Relaxed structures: P42/nmc ZrO2(001) on C2/c SrSiO3(100)

6 cells of ZrO2(001) on 1 of SrSiO3(100), with [100] along [010]; the film is strained by +0.8% and −1.0% in the plane and +0.2% along its normal. The learned potential PET-MAD placed the film on the substrate, for up to three pairs of terminations. DFT then relaxed up to 6 Å on each side of the interface, with the rest of the substrate held and the rest of the film rigid, and the same atoms of each slab alone.

The interface (156 O, 24 Si, 24 Sr and 42 Zr atoms), relaxed in r2SCAN+rVV10:
246
Lattice="7.1194 0 0 0 10.8777 0 0 0 56" pbc="T T F"
Sr 5.67 2.992 7.355
O 6.206 7.157 7.522
O 0.709 1.945 7.562
Si 0.362 0.789 8.624
O 6.585 4.634 8.615
Si 6.876 6.24 8.591
O 0.664 10.13 8.642
O 5.779 0.897 8.713
O 1.413 6.303 8.788
Sr 5.413 8.992 8.993
Sr 1.811 3.714 9.245
O 4.064 2.702 9.278
O 3.287 8.087 9.672
Si 4.756 1.405 9.94
Si 2.422 6.818 10.011
O 0.947 1.409 10.075
O 6.258 6.758 10.075
O 4.009 0.137 10.502
O 3.092 5.458 10.559
Sr 1.895 9.872 10.912
Sr 5.306 4.573 11.066
O 5.733 1.956 11.173
O 1.4 7.297 11.266
Si 0.261 1.991 11.472
O 0.652 3.54 11.517
Si 6.873 7.415 11.47
O 6.493 8.963 11.469
O 0.564 0.951 12.626
O 6.486 6.378 12.62
Sr 1.78 5.245 12.89
Sr 5.34 10.683 12.89
O 4.236 4.111 13.198
O 2.884 9.55 13.198
O 4.216 1.493 14.297
Si 3.863 3.049 14.326
O 2.903 6.932 14.297
Si 3.256 8.488 14.326
O 2.208 3.151 14.522
O 4.912 8.59 14.522
Sr 1.718 0.532 14.759
Sr 5.401 5.971 14.759
O 0.46 4.958 15.209
O 6.659 10.397 15.209
Si 1.192 3.652 15.748
O 4.501 3.652 15.748
O 2.618 9.091 15.748
Si 5.928 9.091 15.748
O 0.46 2.345 16.288
O 6.659 7.784 16.288
Sr 5.401 1.332 16.738
Sr 1.718 6.771 16.738
O 2.208 4.153 16.974
O 4.912 9.591 16.974
O 2.903 0.372 17.2
Si 3.863 4.255 17.171
O 4.216 5.81 17.2
Si 3.256 9.694 17.171
O 4.236 3.193 18.299
O 2.884 8.632 18.299
Sr 1.78 2.059 18.607
Sr 5.34 7.498 18.607
O 6.443 0.925 18.915
O 0.676 6.364 18.915
O 0.657 3.746 20.014
Si 0.303 5.302 20.043
O 6.463 9.185 20.014
Si 6.816 10.741 20.043
O 5.767 5.404 20.239
O 1.352 10.843 20.239
Sr 5.278 2.785 20.476
Sr 1.841 8.224 20.476
O 3.1 1.773 20.926
O 4.02 7.211 20.926
Si 2.368 0.466 21.465
O 6.178 0.466 21.465
O 0.942 5.905 21.465
Si 4.751 5.905 21.465
O 4.02 4.599 22.005
O 3.1 10.037 22.005
Sr 1.841 3.586 22.455
Sr 5.278 9.025 22.455
O 1.352 0.967 22.691
O 5.767 6.406 22.691
Si 6.816 1.069 22.888
O 6.463 2.625 22.917
Si 0.303 6.508 22.888
O 0.657 8.064 22.917
O 6.443 0.007 24.016
O 0.676 5.446 24.016
Sr 5.34 4.312 24.324
Sr 1.78 9.751 24.324
O 4.259 8.608 24.653
O 2.728 3.102 24.806
O 2.933 0.453 25.769
Si 3.865 7.614 25.83
Si 3.232 2.015 25.872
O 4.882 2.227 25.89
O 4.307 6.08 25.893
O 2.194 7.601 25.897
Sr 1.747 4.964 26.126
Sr 5.386 10.51 26.122
O 0.337 9.368 26.439
O 6.72 3.976 26.523
Si 1.051 8.084 27.003
Si 6.012 2.653 27.063
O 4.326 8.406 27.255
O 6.792 1.318 27.367
O 2.743 2.387 27.438
O 0.303 6.753 27.476
Sr 1.528 0.305 28.327
O 5.106 3.158 28.337
Sr 5.317 5.767 28.283
O 1.937 8.607 28.31
O 3.045 4.715 28.48
Si 3.508 3.187 28.681
Si 3.548 8.697 28.698
O 3.784 10.136 29.326
Sr 1.572 6.242 29.51
O 3.861 7.38 29.569
O 3.245 2.481 30.101
O 1.634 0.334 30.809
O 5.623 0.671 30.878
O 5.213 4.347 30.902
O 6.027 7.264 30.904
O 1.464 4.398 31.032
O 1.956 7.795 31.214
Zr 3.682 0.459 31.357
Zr 4.031 7.628 31.722
Zr 3.39 3.926 31.87
Zr 0.074 0.478 32.047
Zr 6.839 4.142 32.003
Zr 0.294 7.681 32.248
O 3.941 9.572 32.42
O 3.616 2.083 32.729
O 3.551 5.914 32.656
O 0.093 2.36 32.869
O 0.019 9.514 32.983
O 0.074 5.799 33.131
O 5.36 7.667 33.531
O 1.748 0.412 33.587
O 2.069 4.016 33.618
O 5.253 4.074 33.581
O 5.563 0.49 33.656
O 1.794 7.714 33.817
Zr 1.795 2.195 34.526
Zr 5.333 9.53 34.466
Zr 5.333 2.242 34.589
Zr 1.813 5.795 34.585
Zr 5.382 5.89 34.628
Zr 1.698 9.553 34.679
O 3.592 9.643 35.489
O 3.541 2.317 35.584
O 0.033 2.362 35.574
O 3.571 5.974 35.587
O 7.033 9.601 35.644
O 0.033 5.972 35.667
O 1.771 0.479 36.181
O 5.333 0.625 36.225
O 1.786 4.194 36.197
O 5.34 4.158 36.18
O 5.33 7.74 36.154
O 1.786 7.92 36.283
Zr 3.558 0.488 37.223
Zr 7.117 0.488 37.223
Zr 3.558 4.114 37.223
Zr 7.117 4.114 37.223
Zr 3.558 7.74 37.223
Zr 7.117 7.74 37.223
O 3.558 2.301 38.254
O 7.117 2.301 38.254
O 3.558 5.927 38.254
O 7.117 5.927 38.254
O 3.558 9.553 38.254
O 7.117 9.553 38.254
O 1.778 0.488 38.783
O 5.338 0.488 38.783
O 1.778 4.114 38.783
O 5.338 4.114 38.783
O 1.778 7.74 38.783
O 5.338 7.74 38.783
Zr 1.778 2.301 39.814
Zr 5.338 2.301 39.814
Zr 1.778 5.927 39.814
Zr 5.338 5.927 39.814
Zr 1.778 9.553 39.814
Zr 5.338 9.553 39.814
O 3.558 2.301 40.867
O 7.117 2.301 40.867
O 3.558 5.927 40.867
O 7.117 5.927 40.867
O 3.558 9.553 40.867
O 7.117 9.553 40.867
O 1.778 0.488 41.383
O 5.338 0.488 41.383
O 1.778 4.114 41.383
O 5.338 4.114 41.383
O 1.778 7.74 41.383
O 5.338 7.74 41.383
Zr 3.558 0.488 42.436
Zr 7.117 0.488 42.436
Zr 3.558 4.114 42.436
Zr 7.117 4.114 42.436
Zr 3.558 7.74 42.436
Zr 7.117 7.74 42.436
O 3.555 2.302 43.433
O 7.115 2.302 43.433
O 3.555 5.928 43.433
O 7.115 5.928 43.433
O 3.555 9.554 43.433
O 7.115 9.554 43.433
O 1.772 0.49 44.046
O 5.332 0.49 44.046
O 1.772 4.116 44.046
O 5.332 4.116 44.046
O 1.772 7.742 44.046
O 5.332 7.742 44.046
Zr 1.762 2.303 45.039
Zr 5.322 2.303 45.039
Zr 1.762 5.929 45.039
Zr 5.322 5.929 45.039
Zr 1.762 9.555 45.039
Zr 5.322 9.555 45.039
O 3.544 2.312 46.024
O 7.104 2.312 46.024
O 3.544 5.938 46.024
O 7.104 5.938 46.024
O 3.544 9.564 46.024
O 7.104 9.564 46.024
O 1.765 0.5 46.751
O 5.325 0.5 46.751
O 1.765 4.126 46.751
O 5.325 4.126 46.751
O 1.765 7.752 46.751
O 5.325 7.752 46.751
Zr 3.544 0.495 47.704
Zr 7.104 0.495 47.704
Zr 3.544 4.121 47.704
Zr 7.104 4.121 47.704
Zr 3.544 7.747 47.704
Zr 7.104 7.747 47.704
O 3.542 2.31 48.638
O 7.102 2.31 48.638
O 3.542 5.936 48.638
O 7.102 5.936 48.638
O 3.542 9.562 48.638
O 7.102 9.562 48.638

The strained slab of P42/nmc ZrO2(001) alone (84 O and 42 Zr atoms), relaxed in r2SCAN+rVV10:
126
Lattice="7.1194 0 0 0 10.8777 0 0 0 30.72" pbc="T T F"
O 1.746 0.466 6.551
O 5.305 0.466 6.551
O 1.692 4.096 6.55
O 5.252 4.096 6.55
O 1.834 7.717 6.55
O 5.394 7.717 6.55
Zr 3.523 0.468 7.507
Zr 7.082 0.468 7.507
Zr 3.459 4.096 7.506
Zr 7.018 4.096 7.506
Zr 0.068 7.719 7.506
Zr 3.628 7.719 7.506
O 3.53 2.283 8.429
O 7.09 2.283 8.429
O 3.541 5.908 8.43
O 7.101 5.908 8.43
O 3.547 9.532 8.43
O 7.106 9.532 8.43
O 1.766 0.471 9.166
O 5.325 0.471 9.166
O 1.781 4.098 9.168
O 5.341 4.098 9.168
O 1.741 7.723 9.168
O 5.301 7.723 9.168
Zr 1.774 2.283 10.129
Zr 5.334 2.282 10.13
Zr 1.77 5.909 10.13
Zr 5.33 5.908 10.131
Zr 1.768 9.535 10.13
Zr 5.328 9.535 10.129
O 3.552 2.303 11.146
O 7.112 2.303 11.146
O 3.551 5.929 11.148
O 7.11 5.929 11.148
O 3.55 9.555 11.147
O 7.109 9.555 11.147
O 1.773 0.49 11.738
O 5.332 0.491 11.738
O 1.772 4.116 11.738
O 5.332 4.116 11.738
O 1.773 7.743 11.739
O 5.333 7.743 11.739
Zr 3.553 0.461 12.766
Zr 7.113 0.461 12.766
Zr 3.553 4.087 12.766
Zr 7.113 4.087 12.766
Zr 3.553 7.713 12.766
Zr 7.113 7.713 12.766
O 3.553 2.274 13.797
O 7.113 2.274 13.797
O 3.553 5.9 13.797
O 7.113 5.9 13.797
O 3.553 9.526 13.797
O 7.113 9.526 13.797
O 1.774 0.461 14.326
O 5.333 0.461 14.326
O 1.774 4.087 14.326
O 5.333 4.087 14.326
O 1.774 7.713 14.326
O 5.333 7.713 14.326
Zr 1.774 2.274 15.357
Zr 5.333 2.274 15.357
Zr 1.774 5.9 15.357
Zr 5.333 5.9 15.357
Zr 1.774 9.526 15.357
Zr 5.333 9.526 15.357
O 3.553 2.274 16.41
O 7.113 2.274 16.41
O 3.553 5.9 16.41
O 7.113 5.9 16.41
O 3.553 9.526 16.41
O 7.113 9.526 16.41
O 1.774 0.461 16.925
O 5.333 0.461 16.925
O 1.774 4.087 16.925
O 5.333 4.087 16.925
O 1.774 7.713 16.925
O 5.333 7.713 16.925
Zr 3.553 0.461 17.978
Zr 7.113 0.461 17.978
Zr 3.553 4.087 17.978
Zr 7.113 4.087 17.978
Zr 3.553 7.713 17.978
Zr 7.113 7.713 17.978
O 3.551 2.274 18.976
O 7.111 2.274 18.976
O 3.551 5.9 18.976
O 7.111 5.9 18.976
O 3.551 9.526 18.976
O 7.111 9.526 18.976
O 1.767 0.462 19.589
O 5.327 0.462 19.589
O 1.767 4.088 19.589
O 5.327 4.088 19.589
O 1.767 7.714 19.589
O 5.327 7.714 19.589
Zr 1.758 2.275 20.582
Zr 5.318 2.275 20.582
Zr 1.758 5.901 20.582
Zr 5.318 5.901 20.582
Zr 1.758 9.527 20.582
Zr 5.318 9.527 20.582
O 3.54 2.284 21.566
O 7.1 2.284 21.566
O 3.54 5.91 21.566
O 7.1 5.91 21.566
O 3.54 9.536 21.566
O 7.1 9.536 21.566
O 1.761 0.473 22.294
O 5.32 0.473 22.294
O 1.761 4.099 22.294
O 5.32 4.099 22.294
O 1.761 7.725 22.294
O 5.32 7.725 22.294
Zr 3.54 0.468 23.247
Zr 7.099 0.468 23.247
Zr 3.54 4.094 23.247
Zr 7.099 4.094 23.247
Zr 3.54 7.72 23.247
Zr 7.099 7.72 23.247
O 3.538 2.283 24.18
O 7.097 2.283 24.18
O 3.538 5.909 24.18
O 7.097 5.909 24.18
O 3.538 9.535 24.18
O 7.097 9.535 24.18
